Relaxed structures: Fm-3m Rh(100) on Fm-3m CaS(100)

9 cells of Rh(100) on 4 of CaS(100), with [01-1] along [011]; the film is strained by −0.1% and −0.1% in the plane and +0.2% along its normal. The learned potential PET-MAD placed the film on the substrate, for up to three pairs of terminations. DFT then relaxed up to 6 Å on each side of the interface, with the rest of the substrate held and the rest of the film rigid, and the same atoms of each slab alone.

The interface (Ca28Rh63S28), relaxed in r2SCAN+rVV10:
119
Lattice="8.0386 0 0 0 8.0386 0 0 0 44.8" pbc="T T F"
S 2.013 2.008 7.031
S 6.032 2.008 7.031
S 2.013 6.027 7.031
S 6.032 6.027 7.031
Ca 0.003 4.017 7.113
Ca 4.023 4.017 7.113
Ca 0.003 8.036 7.113
Ca 4.023 8.036 7.113
S 0 -0.001 9.906
S 4.02 -0.001 9.906
Ca 2.012 2.009 9.871
Ca 6.031 2.009 9.871
S 0 4.019 9.906
S 4.02 4.019 9.906
Ca 2.012 6.028 9.871
Ca 6.031 6.028 9.871
Ca 0 0 12.729
Ca 4.019 0 12.729
S 2.01 2.01 12.729
S 6.029 2.01 12.729
Ca 0 4.019 12.729
Ca 4.019 4.019 12.729
S 2.01 6.029 12.729
S 6.029 6.029 12.729
S 0 0 15.571
S 4.019 0 15.571
Ca 2.01 2.01 15.571
Ca 6.029 2.01 15.571
S 0 4.019 15.571
S 4.019 4.019 15.571
Ca 2.01 6.029 15.571
Ca 6.029 6.029 15.571
Ca 0 0 18.413
Ca 4.019 0 18.413
S 2.01 2.01 18.413
S 6.029 2.01 18.413
Ca 0 4.019 18.413
Ca 4.019 4.019 18.413
S 2.01 6.029 18.413
S 6.029 6.029 18.413
S 0 0.001 21.23
S 4.016 4.021 21.229
S 8.036 4.02 21.207
S 4.014 0.001 21.251
Ca 2.002 2.018 21.257
Ca 6.032 2.015 21.252
Ca 2.001 6.023 21.258
Ca 6.032 6.026 21.252
Ca 8.034 0.003 24.025
Ca 4.028 4.022 24.024
Ca 8.027 4.021 24.003
Ca 4.017 0.002 24.056
S 1.987 2.039 24.137
S 6.046 2.027 24.111
S 1.986 6.004 24.139
S 6.047 6.016 24.112
Rh 1.311 2.641 26.406
Rh 6.601 2.644 26.397
Rh 1.311 5.394 26.407
Rh 6.601 5.39 26.397
Rh 3.956 2.647 26.604
Rh 3.956 5.388 26.605
Rh 1.308 8.037 26.612
Rh 6.607 8.037 26.601
Rh 3.955 8.037 26.733
Rh 7.976 4.018 28.252
Rh 5.313 1.355 28.445
Rh 7.975 1.357 28.355
Rh 2.598 4.018 28.357
Rh 5.314 4.018 28.351
Rh 5.313 6.68 28.445
Rh 7.975 6.678 28.355
Rh 2.6 1.355 28.451
Rh 2.6 6.681 28.452
Rh 1.257 2.696 30.275
Rh 3.957 2.696 30.293
Rh 6.653 2.696 30.272
Rh 1.257 5.339 30.275
Rh 3.957 5.34 30.293
Rh 6.653 5.339 30.272
Rh 1.258 8.037 30.294
Rh 3.957 8.037 30.317
Rh 6.652 8.037 30.292
Rh 2.616 1.338 32.203
Rh 5.295 1.338 32.203
Rh 7.975 1.338 32.203
Rh 2.616 4.018 32.203
Rh 5.295 4.018 32.203
Rh 7.975 4.018 32.203
Rh 2.616 6.697 32.203
Rh 5.295 6.697 32.203
Rh 7.975 6.697 32.203
Rh 1.277 2.678 34.099
Rh 3.956 2.678 34.099
Rh 6.636 2.678 34.099
Rh 1.277 5.357 34.099
Rh 3.956 5.357 34.099
Rh 6.636 5.357 34.099
Rh 1.277 8.037 34.099
Rh 3.956 8.037 34.099
Rh 6.636 8.037 34.099
Rh 2.618 1.336 35.995
Rh 5.297 1.336 35.995
Rh 7.977 1.336 35.995
Rh 2.618 4.016 35.995
Rh 5.297 4.016 35.995
Rh 7.977 4.016 35.995
Rh 2.618 6.695 35.995
Rh 5.297 6.695 35.995
Rh 7.977 6.695 35.995
Rh 1.281 2.675 37.806
Rh 3.961 2.675 37.806
Rh 6.64 2.675 37.806
Rh 1.281 5.354 37.806
Rh 3.961 5.354 37.806
Rh 6.64 5.354 37.806
Rh 1.281 8.034 37.806
Rh 3.961 8.034 37.806
Rh 6.64 8.034 37.806

The strained slab of Fm-3m Rh(100) alone (Rh63), relaxed in r2SCAN+rVV10:
63
Lattice="8.0386 0 0 0 8.0386 0 0 0 25.6" pbc="T T F"
Rh 1.272 0 7.144
Rh 3.952 0 7.144
Rh 6.631 0 7.144
Rh 1.272 2.679 7.144
Rh 3.952 2.679 7.144
Rh 6.631 2.679 7.144
Rh 1.272 5.359 7.144
Rh 3.952 5.359 7.144
Rh 6.631 5.359 7.144
Rh 2.612 1.34 8.983
Rh 5.291 1.34 8.983
Rh 7.971 1.34 8.983
Rh 2.612 4.019 8.983
Rh 5.291 4.019 8.983
Rh 7.971 4.019 8.983
Rh 2.612 6.699 8.983
Rh 5.291 6.699 8.983
Rh 7.971 6.699 8.983
Rh 1.272 0 10.881
Rh 3.951 0 10.881
Rh 6.631 0 10.881
Rh 1.272 2.68 10.881
Rh 3.951 2.68 10.881
Rh 6.631 2.68 10.881
Rh 1.272 5.359 10.881
Rh 3.951 5.359 10.881
Rh 6.631 5.359 10.881
Rh 2.611 1.34 12.8
Rh 5.291 1.34 12.8
Rh 7.97 1.34 12.8
Rh 2.611 4.02 12.8
Rh 5.291 4.02 12.8
Rh 7.97 4.02 12.8
Rh 2.611 6.699 12.8
Rh 5.291 6.699 12.8
Rh 7.97 6.699 12.8
Rh 1.272 0 14.696
Rh 3.952 0 14.696
Rh 6.631 0 14.696
Rh 1.272 2.68 14.696
Rh 3.952 2.68 14.696
Rh 6.631 2.68 14.696
Rh 1.272 5.359 14.696
Rh 3.952 5.359 14.696
Rh 6.631 5.359 14.696
Rh 2.613 1.338 16.591
Rh 5.293 1.338 16.591
Rh 7.972 1.338 16.591
Rh 2.613 4.018 16.591
Rh 5.293 4.018 16.591
Rh 7.972 4.018 16.591
Rh 2.613 6.697 16.591
Rh 5.293 6.697 16.591
Rh 7.972 6.697 16.591
Rh 1.277 2.677 18.403
Rh 3.956 2.677 18.403
Rh 6.636 2.677 18.403
Rh 1.277 5.356 18.403
Rh 3.956 5.356 18.403
Rh 6.636 5.356 18.403
Rh 1.277 8.036 18.403
Rh 3.956 8.036 18.403
Rh 6.636 8.036 18.403
